Relaxed surfaces of SiAs3B4 (P-43m)

Miller indices refer to the conventional cell with roughly a = 4.7 Å. A slab's termination, or an adsorbate's site, needn't be the most stable one. Unless it was free, the lattice is the bulk crystal's, which may come from another functional.

A (111) slab (12 As, 16 B and 4 Si atoms), relaxed in r2SCAN+rVV10 with the first 16 atoms held:
32
Lattice="6.7164 0 0 3.3582 5.8166 0 0 0 22.8147" pbc="T T F"
B 1.698 0.98 9.713
B 5.018 0.98 9.713
B 3.358 3.856 9.713
B 6.716 3.878 9.682
Si 3.358 1.939 10.391
As 6.716 1.939 10.391
As 5.037 4.847 10.391
As 8.395 4.847 10.391
B 3.358 1.939 12.424
B 6.716 1.917 12.455
B 5.018 4.858 12.455
B 8.415 4.858 12.455
Si 0 0 13.133
As 3.358 0 13.133
As 1.679 2.908 13.133
As 5.037 2.908 13.133
B 0 0 7.187
B 5.059 2.921 7.251
B 8.374 2.921 7.251
B 6.716 5.791 7.251
As 1.684 0.972 7.549
As 5.033 0.972 7.549
As 3.358 3.872 7.549
Si 6.716 3.878 7.527
B 3.358 0.011 15.238
B 1.688 2.903 15.238
B 5.028 2.903 15.238
B 0 0 15.336
Si 6.716 3.878 15.492
As 1.675 0.967 15.84
As 5.041 0.967 15.84
As 3.358 3.882 15.84

A (100) slab (9 As, 12 B and 3 Si atoms), relaxed in r2SCAN+rVV10 with the first 8 atoms held:
24
Lattice="4.7492 0 0 0 4.7492 0 0 0 26.9538" pbc="T T F"
Si 0 0 11.689
As 2.375 2.375 11.689
B 1.174 1.174 12.863
B 3.575 3.575 12.863
As 2.375 0 14.064
As 0 2.375 14.064
B 3.575 1.174 15.265
B 1.174 3.575 15.265
As 2.168 2.587 6.777
Si 0.477 4.281 7.326
B 1.228 1.214 8.062
B 3.545 3.529 8.06
As 2.451 0.005 9.307
As 4.747 2.307 9.307
B 1.177 3.58 10.49
B 3.569 1.189 10.55
Si 0.005 0.006 16.392
As 2.387 2.387 16.409
B 3.561 3.561 17.543
B 1.132 1.133 17.79
As 2.751 0.177 18.794
As 0.177 2.752 18.794
B 4.543 0.952 19.454
B 0.951 4.544 19.452

A (211) slab (18 As, 24 B and 6 Si atoms), relaxed in r2SCAN+rVV10 with the first 16 atoms held:
48
Lattice="6.7164 0 0 0 8.2259 0 0 0 24.5767" pbc="T T F"
As 0 0 10.84
Si 3.358 0 10.84
B 3.358 2.033 10.84
B 0 2.064 10.818
As 1.679 2.742 11.809
As 5.037 2.742 11.809
B 1.66 4.806 11.82
B 5.056 4.806 11.82
Si 0 5.484 12.779
As 3.358 5.484 12.779
B 0 7.517 12.779
B 3.358 7.548 12.757
As 1.679 0 13.748
As 5.037 0 13.748
B 1.698 2.064 13.759
B 5.018 2.064 13.759
As 0.321 5.407 6.796
Si 2.831 5.496 6.976
B 3.323 7.334 7.235
B 0.061 7.301 7.291
As 5.038 8.152 7.835
As 1.695 0.044 7.883
B 5.07 1.889 8.253
B 1.65 1.975 8.296
Si 6.699 2.817 8.848
B 3.347 4.838 8.826
As 3.373 2.765 8.875
B 0.009 4.821 8.86
As 5.036 5.486 9.826
As 1.662 5.477 9.887
B 1.698 7.53 9.939
B 5.013 7.537 9.926
Si 3.358 2.778 14.59
As 0 2.756 14.737
B 0.002 4.834 14.728
B 3.36 4.797 14.717
As 1.673 5.543 15.692
As 5.046 5.544 15.692
B 1.67 7.597 15.733
B 5.045 7.598 15.733
Si 0 0.232 16.369
As 3.358 0.045 16.629
B 0.001 2.161 16.808
B 3.359 1.899 17.181
B 2.51 4.493 17.182
B 4.21 4.492 17.183
As 1.687 2.817 17.812
As 5.032 2.817 17.813

A (221) slab (21 As, 28 B and 7 Si atoms), relaxed in r2SCAN+rVV10 with the first 20 atoms held:
56
Lattice="6.7164 0 0 3.3582 10.0746 0 0 0 24.5881" pbc="T T F"
As 1.679 0.56 10.524
As 5.037 0.56 10.524
B 5.018 6.729 10.925
B 8.415 6.729 10.925
Si 3.358 7.836 11.316
As 6.716 7.836 11.316
B 3.358 3.912 11.689
B 6.716 3.899 11.725
As 1.679 5.037 12.107
As 5.037 5.037 12.107
B 1.66 1.132 12.508
B 5.056 1.132 12.508
As 3.358 2.239 12.899
Si 6.716 2.239 12.899
B 3.358 8.389 13.272
B 6.716 8.376 13.308
As 5.037 9.515 13.69
As 8.395 9.515 13.69
B 5.056 5.61 14.091
B 8.376 5.61 14.091
As 1.679 1.878 7.203
As 5.037 1.878 7.203
B 3.358 0.76 7.357
B 6.716 0.771 7.356
Si 6.716 8.987 8.02
B 5.064 7.961 8.08
B 8.368 7.961 8.08
As 3.358 8.973 8.089
B 3.358 5.047 8.904
B 6.716 5.075 8.86
As 5.029 6.127 8.853
As 8.404 6.127 8.853
B 1.699 2.244 9.329
B 5.018 2.244 9.329
Si 3.358 3.278 9.733
As 6.716 3.297 9.738
B 6.716 9.511 10.124
B 3.358 9.512 10.218
As 3.358 6.688 14.422
Si 6.716 6.719 14.459
B 6.716 2.697 14.886
B 3.358 2.76 14.926
As 1.657 3.864 15.237
As 5.06 3.864 15.237
Si 3.358 0.947 15.728
B 5.011 10.043 15.741
B 8.422 10.043 15.741
As 6.716 1.115 16.216
B 3.358 7.237 16.449
B 6.716 7.208 16.658
As 5.047 8.291 16.802
As 8.386 8.291 16.802
B 1.592 4.723 17.07
B 5.124 4.723 17.07
Si 3.358 5.447 17.339
As 6.716 5.486 17.995
